Relaxed structures from a DFT study of Gd in place of Hf paired with a vacancy of O at the 180° domain wall on (010) in polar orthorhombic (Pca21) HfO2

They can include metastable forms and reference structures, such as a clean host or a free molecule. Learned potentials proposed many of the starting structures, and made any amorphous part.

The defect with the wall at one place (GdHf71O143, charge +1), relaxed in r2SCAN+rVV10:
215
Lattice="5.0433 5.2312 0 -5.0433 5.2312 0 -0.0006 0.0002 45.3435" pbc="T T T"
O -1.319 1.544 0.01
O 1.215 3.77 0.018
O -1.308 4.076 0.004
O 3.735 4.076 0.004
O -3.838 6.301 0.003
O 1.205 6.301 0.003
O -1.319 6.775 0.01
O 1.215 9.001 0.018
Hf 0.023 2.52 1.214
Hf -2.505 5.314 1.212
Hf 2.538 5.314 1.212
Hf 0.023 7.751 1.214
O 1.745 1.88 2.237
O -0.774 5.943 2.234
O 4.269 5.943 2.234
O 1.745 7.111 2.237
O -0.846 3.357 2.836
O -3.366 4.466 2.836
O 1.677 4.466 2.836
O -0.846 8.588 2.836
Hf -2.584 2.757 3.876
Hf 2.459 2.757 3.876
Hf -0.063 5.066 3.873
Hf -0.063 10.297 3.873
O -1.318 1.394 4.865
O -3.839 6.425 4.865
O 1.204 6.425 4.865
O -1.318 6.625 4.865
O 1.215 3.815 5.247
O -1.306 4.003 5.247
O 3.737 4.003 5.247
O 1.214 9.047 5.247
Hf -0.053 2.436 6.208
Hf -2.575 5.38 6.209
Hf 2.468 5.38 6.209
Hf -0.053 7.667 6.207
O 1.77 1.907 7.204
O -0.751 5.907 7.205
O 4.293 5.907 7.204
O 1.77 7.138 7.204
O -0.749 3.284 7.924
O -3.27 4.527 7.924
O 1.774 4.527 7.925
O -0.749 8.515 7.925
Hf -2.583 2.768 8.883
Hf 2.461 2.768 8.884
Hf -0.061 5.041 8.882
Hf -0.061 10.272 8.882
O -3.852 6.441 9.863
O 1.191 6.44 9.863
O -1.331 6.598 9.865
O 3.712 6.597 9.863
O 1.206 3.821 10.275
O -1.315 3.985 10.274
O 3.729 3.985 10.275
O 1.207 9.054 10.274
Hf -0.067 2.425 11.202
Hf -2.587 5.379 11.204
Hf 2.456 5.38 11.206
Hf -0.063 7.656 11.205
O 1.76 1.898 12.211
O -0.757 5.902 12.212
O 4.289 5.899 12.208
O 1.771 7.136 12.205
O -0.74 3.271 12.936
O -3.262 4.529 12.939
O 1.78 4.527 12.938
O -0.738 8.505 12.939
Hf -2.579 2.765 13.883
Hf 2.461 2.764 13.877
Hf -0.062 5.032 13.882
Hf -0.052 10.271 13.879
O -3.845 6.434 14.891
O 1.185 6.438 14.86
O -1.341 6.595 14.875
O 3.711 6.592 14.87
O 1.214 3.806 15.289
O -1.314 3.987 15.277
O 3.734 3.981 15.272
O 1.214 9.05 15.292
Hf -0.065 2.412 16.217
Hf -2.586 5.373 16.217
Hf 2.465 5.364 16.192
Hf -0.075 7.66 16.19
O -0.758 5.917 17.212
O 4.287 5.884 17.215
O 1.735 7.11 17.195
O 1.724 1.866 17.307
O -0.764 3.29 17.905
O 1.795 4.513 17.934
O -0.725 8.524 17.947
O -3.254 4.548 17.974
Hf -2.615 2.722 18.839
Hf -0.01 5.042 18.842
Hf 2.505 2.768 18.928
Hf -0.041 10.27 18.911
O 3.715 6.599 19.776
O 1.215 6.391 19.903
O -1.307 6.574 19.877
O -1.304 3.942 20.2
O -3.812 6.445 20.213
O 1.212 3.763 20.302
O 3.742 3.998 20.274
O 1.225 8.988 20.269
Hf -0.211 2.462 21.152
Hf -2.474 5.212 21.182
Hf 2.464 5.36 21.279
Hf -0.054 7.639 21.277
O 4.233 5.991 22.119
O -0.805 5.898 22.246
O 1.736 7.111 22.299
O -0.697 3.279 22.932
O 1.761 4.367 22.93
O -3.14 4.591 22.916
O -0.884 8.459 22.896
Hf -2.532 2.804 24.003
Hf -0.01 5.099 23.987
Gd -0.038 10.373 23.973
Hf 2.588 2.894 24.224
O 1.286 6.46 24.944
O -3.691 6.608 24.946
O -1.191 6.661 24.983
O -1.304 1.53 25.073
O -1.263 4.093 25.286
O 1.222 3.95 25.402
O 1.301 9.052 25.382
O 3.717 3.975 25.479
Hf -0.008 2.53 26.384
Hf -2.521 5.417 26.364
Hf 2.497 5.461 26.411
Hf 0.021 7.716 26.402
O 1.751 1.914 27.379
O -0.777 5.993 27.389
O 4.291 6.001 27.38
O 1.734 7.123 27.428
O -0.76 3.387 27.991
O 1.793 4.546 28.029
O -3.256 4.551 27.997
O -0.712 8.578 28.037
Hf 2.572 2.737 29.048
Hf 0.048 10.4 29.046
Hf -2.473 2.752 29.067
Hf 0.049 5.18 29.06
O -1.246 1.5 30.201
O 1.206 3.71 30.237
O -1.308 4.197 30.241
O 3.732 4.196 30.244
O -3.771 6.411 30.214
O 1.27 6.418 30.231
O -1.25 6.723 30.217
O 1.213 8.951 30.241
Hf -0.112 2.73 31.476
Hf -2.638 5.171 31.478
Hf 2.404 5.161 31.48
Hf -0.112 7.966 31.476
O -1.836 3.367 32.468
O 3.209 3.366 32.474
O -4.354 4.523 32.475
O 0.688 4.52 32.476
O 0.794 1.859 33.045
O 3.315 6.03 33.044
O 0.788 7.093 33.05
O -1.731 6.027 33.052
Hf -0.024 0.172 34.134
Hf -0.024 5.404 34.134
Hf -2.544 7.716 34.133
Hf 2.497 7.718 34.13
O 1.212 3.833 35.097
O -1.309 4.051 35.096
O 3.735 4.052 35.096
O 1.213 9.065 35.097
O -1.297 1.423 35.469
O -3.818 6.463 35.471
O 1.226 6.463 35.471
O -1.296 6.653 35.473
Hf -0.044 2.798 36.469
Hf -2.566 5.084 36.469
Hf 2.477 5.084 36.469
Hf -0.043 8.029 36.47
O -1.865 3.325 37.441
O 3.179 3.325 37.441
O -4.385 4.555 37.441
O 0.657 4.555 37.441
O 0.661 1.933 38.146
O -1.86 5.945 38.146
O 3.184 5.946 38.145
O 0.661 7.164 38.146
Hf -0.047 0.177 39.141
Hf -0.047 5.408 39.141
Hf -2.568 7.699 39.14
Hf 2.475 7.699 39.14
O 1.208 3.84 40.114
O -1.313 4.033 40.114
O 3.731 4.033 40.114
O 1.208 9.071 40.114
O -1.309 1.424 40.491
O -3.83 6.449 40.492
O 1.213 6.449 40.491
O -1.309 6.655 40.491
Hf -0.038 2.78 41.478
Hf -2.56 5.089 41.475
Hf 2.483 5.089 41.475
Hf -0.038 8.011 41.477
O -1.77 3.386 42.528
O -4.29 4.483 42.528
O 0.753 4.483 42.528
O -1.77 8.617 42.529
O 0.67 1.9 43.122
O -1.849 5.969 43.119
O 3.194 5.969 43.119
O 0.67 7.131 43.122
Hf 2.397 2.532 44.137
Hf -0.131 5.325 44.134
Hf 4.912 5.325 44.134
Hf 2.397 7.764 44.137
